Relaxed structures: I41/a SrWO4(112) on C2/c LaNbO4(22-1)

1 cell of SrWO4(112) on 1 of LaNbO4(22-1), with [11-1] along [1-10]; the film is strained by +3.5% and −4.0% in the plane and +0.6% along its normal. The learned potential PET-MAD placed the film on the substrate, for up to three pairs of terminations. DFT then relaxed up to 6 Å on each side of the interface, with the rest of the substrate held and the rest of the film rigid, and the same atoms of each slab alone.

The interface (12 La, 12 Nb, 96 O, 12 Sr and 12 W atoms), relaxed in r2SCAN+rVV10:
144
Lattice="6.8024 0 0 -0.2877 7.8739 0 0 0 51.2" pbc="T T F"
O 1.873 7.774 6.582
O 0.297 2.491 7.496
O 4.849 0.397 7.665
O 4.539 3.755 7.816
Nb 5.467 2.11 8.191
La 2.167 3.86 8.276
La 5.449 6.08 8.311
Nb 2.239 7.867 8.275
O 3.094 6.147 8.674
O 2.919 1.815 8.951
O 0.496 7.464 8.974
O 0.176 4.456 9.574
O 5.694 1.825 10.017
O 2.733 4.317 10.605
O 5.033 6.434 10.559
O 2.504 7.765 10.939
Nb 3.298 6.074 11.183
La 0.306 0.206 11.272
La 3.699 2.14 11.37
Nb 0.369 4.144 11.406
O 1.194 2.456 11.788
O 5.445 3.862 12.008
O 0.948 5.864 11.989
O 5.133 0.619 12.702
O 3.536 5.842 13.001
O 0.923 0.578 13.708
O 3.213 2.645 13.691
O 0.655 4.026 13.932
Nb 1.478 2.327 14.259
La 4.968 4.301 14.362
La 1.587 6.273 14.421
Nb 5.365 0.374 14.523
O 5.901 6.549 14.85
O 3.631 0.056 15.091
O 5.92 2.123 15.075
O 3.02 4.733 15.782
O 1.71 2.082 16.081
O 5.612 4.692 16.788
O 1.099 6.758 16.772
O 5.631 0.266 17.013
Nb 6.166 6.441 17.34
La 3.142 0.541 17.442
La 6.564 2.513 17.501
Nb 3.252 4.487 17.604
O 4.075 2.789 17.931
O 1.517 4.17 18.172
O 3.806 6.236 18.155
O 1.194 0.972 18.862
O 6.399 6.195 19.161
O 3.802 0.94 19.869
O 6.088 2.981 19.863
O 3.526 4.367 20.096
Nb 4.355 2.675 20.439
La 1.038 4.655 20.52
La 4.44 6.628 20.588
Nb 1.43 0.718 20.678
O 1.967 6.907 20.951
O 6.504 0.401 21.28
O 2.002 2.46 21.253
O 5.864 5.083 21.909
O 4.585 2.414 22.267
O 1.737 5.054 22.936
O 3.97 7.121 22.971
O 1.688 0.582 23.231
La 6.049 0.836 23.616
La 2.614 2.883 23.641
Nb 2.25 6.77 23.602
Nb 6.068 4.785 23.725
O 0.168 3.13 23.991
O 4.383 4.457 24.379
O -0.15 6.465 24.388
O 4.024 1.329 25.086
O 2.489 6.57 25.396
O -0.046 1.358 26.039
O 2.145 3.241 26.147
O 6.375 4.43 26.463
W 4.122 0.977 26.846
W 0.501 2.919 26.76
Sr 3.899 4.968 26.782
Sr 0.47 6.863 26.83
O 4.797 7.371 27.112
O 2.515 0.678 27.531
O 4.734 2.471 27.626
O 1.869 5.334 28.286
O 0.636 2.664 28.512
O 4.641 5.461 29.23
O 0.014 7.291 29.368
O 4.519 0.557 29.764
Sr 2.066 1.073 30.019
Sr 5.407 3.017 30.035
W 1.995 4.995 30.029
W 5.209 6.955 30.044
O 2.959 3.506 30.258
O 0.388 4.65 30.709
O 2.58 6.472 30.868
O 0.007 1.437 31.461
O 5.343 6.649 31.803
O 2.804 1.623 32.396
O 5.009 3.395 32.569
O 2.371 4.485 33.015
W 0.091 1.095 33.221
Sr -0.061 5.046 33.237
W 3.403 3.054 33.276
Sr 3.265 6.976 33.258
O 0.831 7.535 33.486
O 5.287 0.756 33.924
O 0.684 2.525 34.105
O 4.665 5.374 34.693
O 3.486 2.712 35.035
O 0.66 5.56 35.628
O 2.864 7.332 35.801
O 0.514 0.548 36.247
Sr 4.885 1.109 36.47
Sr 1.408 3.039 36.491
W 4.748 5.032 36.453
W 1.258 6.991 36.508
O 5.776 3.599 36.718
O 3.142 4.693 37.157
O 5.341 6.462 37.338
O 2.808 1.437 37.926
O 1.341 6.649 38.267
O 5.605 1.623 38.86
O 0.998 3.4 39.027
O 5.216 4.538 39.521
W 2.938 1.141 39.681
W 6.204 3.065 39.736
Sr 2.749 5.094 39.689
Sr 6.087 6.983 39.763
O 3.64 7.559 39.961
O 1.355 0.763 40.399
O 3.487 2.637 40.493
O 0.711 5.348 41.157
O 6.288 2.656 41.474
O 3.45 5.601 42.114
O 5.617 7.519 42.247
O 3.413 0.851 42.796
Sr 4.192 3.313 42.795
Sr 1.001 1.091 42.87
W 0.856 5.075 42.931
W 4.009 7.133 42.951
O 1.797 3.567 43.312
O 6.056 4.712 43.557
O 1.407 6.603 43.666
O 4.29 6.866 44.62

The strained slab of I41/a SrWO4(112) alone (48 O, 12 Sr and 12 W atoms), relaxed in r2SCAN+rVV10:
72
Lattice="6.8024 0 0 -0.2877 7.8739 0 0 0 33.6" pbc="T T F"
O 3.88 1.216 7.061
O 6.737 1.497 8.017
O 2.103 3.368 8.118
O 6.358 4.52 8.363
W 4.151 0.963 8.735
W 0.503 3.019 8.752
Sr 0.354 7.003 8.8
Sr 3.964 4.78 8.863
O 4.752 7.248 8.898
O 2.537 0.576 9.425
O 4.699 2.506 9.567
O 1.866 5.428 10.188
O 0.653 2.75 10.526
O 4.658 5.456 11.168
O 0 7.327 11.27
O 4.518 0.542 11.686
Sr 2.073 1.111 11.909
W 1.96 5.03 11.931
Sr 5.407 3.004 11.978
W 5.211 6.954 11.981
O 2.942 3.555 12.163
O 0.356 4.71 12.634
O 2.575 6.478 12.792
O 0.011 1.448 13.397
O 5.346 6.66 13.739
O 2.808 1.634 14.332
O 5.012 3.406 14.505
O 2.375 4.496 14.951
W 0.094 1.106 15.157
W 3.407 3.065 15.211
Sr -0.057 5.057 15.173
Sr 3.268 6.987 15.194
O 0.834 7.547 15.422
O 5.29 0.767 15.86
O 0.687 2.536 16.041
O 4.668 5.385 16.629
O 3.489 2.723 16.971
O 0.663 5.571 17.564
O 2.867 7.343 17.737
O 0.517 0.559 18.183
Sr 4.888 1.12 18.406
Sr 1.411 3.05 18.427
W 4.752 5.043 18.389
W 1.262 7.002 18.444
O 5.779 3.61 18.654
O 3.145 4.704 19.093
O 5.345 6.473 19.274
O 2.811 1.448 19.862
O 1.344 6.66 20.203
O 5.608 1.634 20.796
O 1.001 3.411 20.963
O 5.219 4.55 21.457
W 2.942 1.152 21.617
Sr 2.752 5.105 21.625
W 6.207 3.076 21.672
Sr 6.09 6.994 21.699
O 3.643 7.57 21.897
O 1.358 0.774 22.335
O 3.49 2.648 22.429
O 0.714 5.359 23.093
O 6.291 2.667 23.41
O 3.453 5.612 24.05
O 5.62 7.53 24.183
O 3.416 0.862 24.732
Sr 4.196 3.325 24.731
Sr 1.004 1.102 24.806
W 0.859 5.086 24.867
W 4.013 7.145 24.887
O 1.8 3.578 25.248
O 6.059 4.723 25.493
O 1.41 6.614 25.602
O 4.293 6.877 26.556
